Relaxed structures: P63mc MoN(10-10) on P-6m2 WN(10-12)

1 cell of MoN(10-10) on 2 of WN(10-12), with [0001] along [1-210]; the film is strained by +0.9% and −0.4% in the plane and +0.2% along its normal. The learned potential PET-MAD placed the film on the substrate, for up to three pairs of terminations. DFT then relaxed up to 6 Å on each side of the interface, with the rest of the substrate held and the rest of the film rigid, and the same atoms of each slab alone.

The interface (24 Mo, 44 N and 20 W atoms), relaxed in r2SCAN+rVV10:
88
Lattice="5.6898 0 0 0 5.7113 0 0 0 40.32" pbc="T T F"
N 0.001 4.774 6.668
N 2.846 4.774 6.668
W 1.426 3.651 7.401
W 4.271 3.651 7.401
N 1.424 1.555 7.83
N 4.269 1.555 7.83
W 0.001 0.154 8.457
W 2.846 0.154 8.457
N 0.004 3.664 9.031
N 2.849 3.664 9.031
W 1.425 2.228 9.802
W 4.27 2.228 9.802
N 1.422 0.119 10.136
N 4.267 0.119 10.136
W 0.001 4.408 11.006
W 2.846 4.408 11.006
N 0 2.233 11.423
N 2.845 2.233 11.423
W 1.422 0.795 12.244
W 4.267 0.795 12.244
N 1.422 4.359 12.659
N 4.267 4.359 12.659
W 2.849 2.968 13.473
W 5.686 2.957 13.467
N 2.851 0.802 13.892
N 5.676 0.791 13.902
W 1.413 5.121 14.707
W 4.273 5.024 14.786
N 4.272 2.947 15.067
N 1.419 2.954 15.158
W 0.003 1.545 15.944
W 2.843 1.546 15.935
N 2.79 5.131 16.236
N 0.042 5.131 16.28
W 1.41 3.623 17.225
N 4.278 1.44 17.479
N 1.429 1.527 17.468
W 2.881 0.002 18.302
W 4.3 3.308 18.265
W 5.657 0.038 18.409
N 4.157 0.06 19.909
N 3.82 2.815 20.02
Mo 5.419 4.155 20.679
Mo 2.552 4.403 20.736
Mo 2.52 1.276 20.792
Mo 5.388 1.634 20.754
N 1.23 2.872 21.507
N 1.033 5.7 21.53
N 4.034 4.288 22.321
N 3.982 1.43 22.355
Mo 2.576 5.659 23.048
Mo 5.401 2.83 23.202
Mo 2.562 2.919 23.208
Mo 5.426 0.032 23.27
N 1.21 1.428 23.991
N 1.164 4.298 24.013
N 3.865 0.017 24.819
N 4.048 2.881 24.835
Mo 5.42 1.333 25.577
Mo 5.423 4.425 25.573
Mo 2.576 1.569 25.708
Mo 2.578 4.19 25.709
N 1.187 0.023 26.477
N 1.016 2.879 26.473
N 4.037 1.461 27.296
N 4.033 4.299 27.299
Mo 2.575 2.879 27.998
Mo 2.536 0.024 28.13
Mo 5.381 0.024 28.13
Mo 5.42 2.88 28.262
N 1.171 1.451 28.982
N 1.17 4.307 28.982
N 4.023 0.018 29.797
N 3.885 2.875 29.798
Mo 5.378 1.528 30.605
Mo 5.378 4.223 30.605
Mo 2.591 1.37 30.662
Mo 2.591 4.376 30.664
N 1.069 0.017 31.399
N 1.188 2.872 31.388
N 3.98 1.445 32.497
N 3.981 4.304 32.499
Mo 2.5 0.02 32.913
Mo 5.482 2.873 32.915
Mo 5.539 0.019 32.992
Mo 2.462 2.878 32.964
N 1.126 1.443 33.699
N 1.125 4.303 33.697

The slab of P-6m2 WN(10-12) alone (20 N and 20 W atoms), relaxed in r2SCAN+rVV10:
40
Lattice="5.6898 0 0 0 5.7113 0 0 0 25.6" pbc="T T F"
N 0.001 4.774 6.998
N 2.846 4.774 6.998
W 1.426 3.651 7.732
W 4.271 3.651 7.732
N 1.424 1.555 8.161
N 4.269 1.555 8.161
W 0.001 0.154 8.787
W 2.846 0.154 8.787
N 0.004 3.664 9.361
N 2.849 3.664 9.361
W 1.425 2.228 10.132
W 4.27 2.228 10.132
N 1.422 0.119 10.467
N 4.267 0.119 10.467
W 0.001 4.408 11.337
W 2.846 4.408 11.337
N 0 2.233 11.753
N 2.845 2.233 11.753
W 1.422 0.795 12.574
W 4.267 0.795 12.574
N 1.422 4.359 12.99
N 4.267 4.359 12.99
W 2.845 2.921 13.8
W 5.689 2.921 13.8
N 0 0.751 14.285
N 2.845 0.751 14.285
W 1.423 5.029 15.072
W 4.268 5.029 15.072
N 1.422 2.897 15.447
N 4.267 2.897 15.447
W 0 1.493 16.332
W 2.844 1.493 16.332
N 2.843 4.967 16.732
N 5.688 4.966 16.732
W 1.425 3.607 17.563
W 4.269 3.608 17.563
N 1.425 1.572 17.942
N 4.269 1.573 17.943
W 2.837 0.017 18.6
W 5.68 0.017 18.6

The strained slab of P63mc MoN(10-10) alone (24 Mo and 24 N atoms), relaxed in r2SCAN+rVV10:
48
Lattice="5.6898 0 0 0 5.7113 0 0 0 26.88" pbc="T T F"
N 3.873 2.849 6.626
N 3.973 5.705 6.637
Mo 2.576 1.337 7.417
Mo 5.245 1.518 7.395
Mo 5.243 4.18 7.395
Mo 2.574 4.36 7.418
N 1.139 2.849 7.833
N 1.008 5.705 7.86
N 3.918 1.421 8.963
N 3.918 4.278 8.964
Mo 5.333 2.848 9.718
Mo 2.462 2.85 9.68
Mo 2.477 5.705 9.651
Mo 5.359 5.707 9.742
N 1.107 1.427 10.552
N 1.106 4.272 10.552
N 3.964 2.848 11.353
N 3.797 5.704 11.366
Mo 5.35 1.302 12.137
Mo 5.353 4.394 12.133
Mo 2.505 1.538 12.268
Mo 2.508 4.159 12.27
N 0.945 2.848 13.033
N 1.116 5.704 13.038
N 3.967 1.43 13.857
N 3.963 4.269 13.859
Mo 2.504 2.848 14.558
Mo 2.466 5.705 14.69
Mo 5.311 5.705 14.691
Mo 5.349 2.849 14.823
N 1.1 1.42 15.543
N 1.1 4.276 15.543
N 3.815 2.844 16.358
N 3.953 5.699 16.357
Mo 2.521 1.339 17.223
Mo 5.307 1.497 17.166
Mo 5.308 4.192 17.165
Mo 2.521 4.346 17.224
N 1.118 2.841 17.948
N 0.999 5.697 17.96
N 3.909 1.414 19.057
N 3.911 4.273 19.059
Mo 2.392 2.847 19.524
Mo 5.412 2.843 19.475
Mo 2.43 5.7 19.474
Mo 5.469 5.7 19.553
N 1.056 1.412 20.259
N 1.054 4.272 20.257

The interface (24 Mo, 44 N and 20 W atoms), relaxed in r2SCAN+rVV10:
88
Lattice="5.6898 0 0 0 5.7113 0 0 0 40.32" pbc="T T F"
N 0.001 4.774 6.661
N 2.846 4.774 6.661
W 1.426 3.651 7.395
W 4.271 3.651 7.395
N 1.424 1.555 7.824
N 4.269 1.555 7.824
W 0.001 0.154 8.45
W 2.846 0.154 8.45
N 0.004 3.664 9.024
N 2.849 3.664 9.024
W 1.425 2.228 9.795
W 4.27 2.228 9.795
N 1.422 0.119 10.13
N 4.267 0.119 10.13
W 0.001 4.408 11
W 2.846 4.408 11
N 0 2.233 11.416
N 2.845 2.233 11.416
W 1.422 0.795 12.237
W 4.267 0.795 12.237
N 1.422 4.359 12.652
N 4.267 4.359 12.652
W 2.854 2.954 13.461
W 5.681 2.964 13.467
N 2.859 0.786 13.893
N 5.682 0.799 13.887
W 1.431 5.116 14.699
W 4.263 5.023 14.779
N 4.264 2.944 15.063
N 1.428 2.951 15.145
W 0.007 1.541 15.932
W 2.844 1.538 15.936
N 0.053 5.131 16.229
N 2.799 5.125 16.267
W 1.441 3.615 17.224
N 4.262 1.421 17.474
N 1.421 1.521 17.463
W 4.226 3.282 18.256
W 5.63 5.676 18.297
W 2.852 0.03 18.398
N 4.332 0.013 19.9
N 4.627 2.772 20.022
Mo 3.023 4.117 20.626
Mo 0.239 1.232 20.793
Mo 3.077 1.571 20.752
Mo 0.181 4.341 20.775
N 1.554 2.816 21.485
N 1.716 5.649 21.509
N 4.491 1.383 22.344
N 4.358 4.255 22.326
Mo 0.191 2.925 23.126
Mo 0.194 5.583 23.081
Mo 3.031 0.054 23.227
Mo 3.035 2.732 23.241
N 1.495 1.39 23.989
N 1.641 4.252 23.994
N 4.486 2.81 24.819
N 4.505 5.66 24.808
Mo 3.039 1.377 25.505
Mo 0.156 4.234 25.637
Mo 3.001 4.234 25.637
Mo 0.194 1.378 25.769
N 1.653 2.798 26.469
N 1.657 5.67 26.471
N 4.325 1.377 27.294
N 4.496 4.233 27.29
Mo 0.198 0.068 28.057
Mo 0.195 2.687 28.061
Mo 3.04 2.923 28.192
Mo 3.043 5.544 28.193
N 1.664 1.376 28.984
N 1.494 4.232 28.971
N 4.485 2.798 29.792
N 4.486 5.659 29.792
Mo 3.05 4.228 30.581
Mo 0.167 1.374 30.656
Mo 3.077 1.37 30.659
Mo 0.15 4.229 30.693
N 1.621 2.8 31.395
N 1.619 5.653 31.394
N 4.479 1.372 32.481
N 4.437 4.228 32.491
Mo 0.268 2.835 32.939
Mo 0.269 5.622 32.94
Mo 2.933 2.757 32.953
Mo 2.933 5.702 32.952
N 1.6 1.371 33.703
N 1.642 4.226 33.692

The strained slab of P63mc MoN(10-10) alone (24 Mo and 24 N atoms), relaxed in r2SCAN+rVV10:
48
Lattice="5.6898 0 0 0 5.7113 0 0 0 26.88" pbc="T T F"
N 4.482 2.746 6.626
N 4.481 5.598 6.626
Mo 0.128 1.317 7.399
Mo 3.155 1.317 7.409
Mo 0.148 4.172 7.418
Mo 3.179 4.172 7.368
N 1.644 2.745 7.817
N 1.644 5.6 7.816
N 4.509 1.316 8.969
N 4.472 4.172 8.959
Mo 3.067 2.741 9.72
Mo 0.25 2.756 9.65
Mo 0.25 5.588 9.651
Mo 3.067 5.603 9.719
N 1.569 1.316 10.547
N 1.644 4.172 10.553
N 4.53 2.747 11.344
N 4.529 5.597 11.344
Mo 3.073 1.316 12.061
Mo 0.19 4.173 12.193
Mo 3.035 4.173 12.193
Mo 0.228 1.317 12.325
N 1.687 2.736 13.025
N 1.691 5.609 13.027
N 4.359 1.316 13.85
N 4.53 4.172 13.846
Mo 0.232 0.006 14.612
Mo 0.229 2.626 14.616
Mo 3.074 2.862 14.747
Mo 3.077 5.482 14.749
N 1.698 1.315 15.54
N 1.528 4.171 15.527
N 4.52 2.737 16.348
N 4.521 5.598 16.348
Mo 3.085 4.167 17.137
Mo 0.202 1.313 17.211
Mo 3.111 1.308 17.215
Mo 0.184 4.167 17.249
N 1.653 5.592 17.95
N 1.655 2.738 17.95
N 4.513 1.31 19.037
N 4.471 4.167 19.047
Mo 2.967 2.695 19.509
Mo 0.302 2.773 19.495
Mo 0.303 5.561 19.496
Mo 2.967 5.641 19.508
N 1.676 4.164 20.248
N 1.634 1.31 20.259
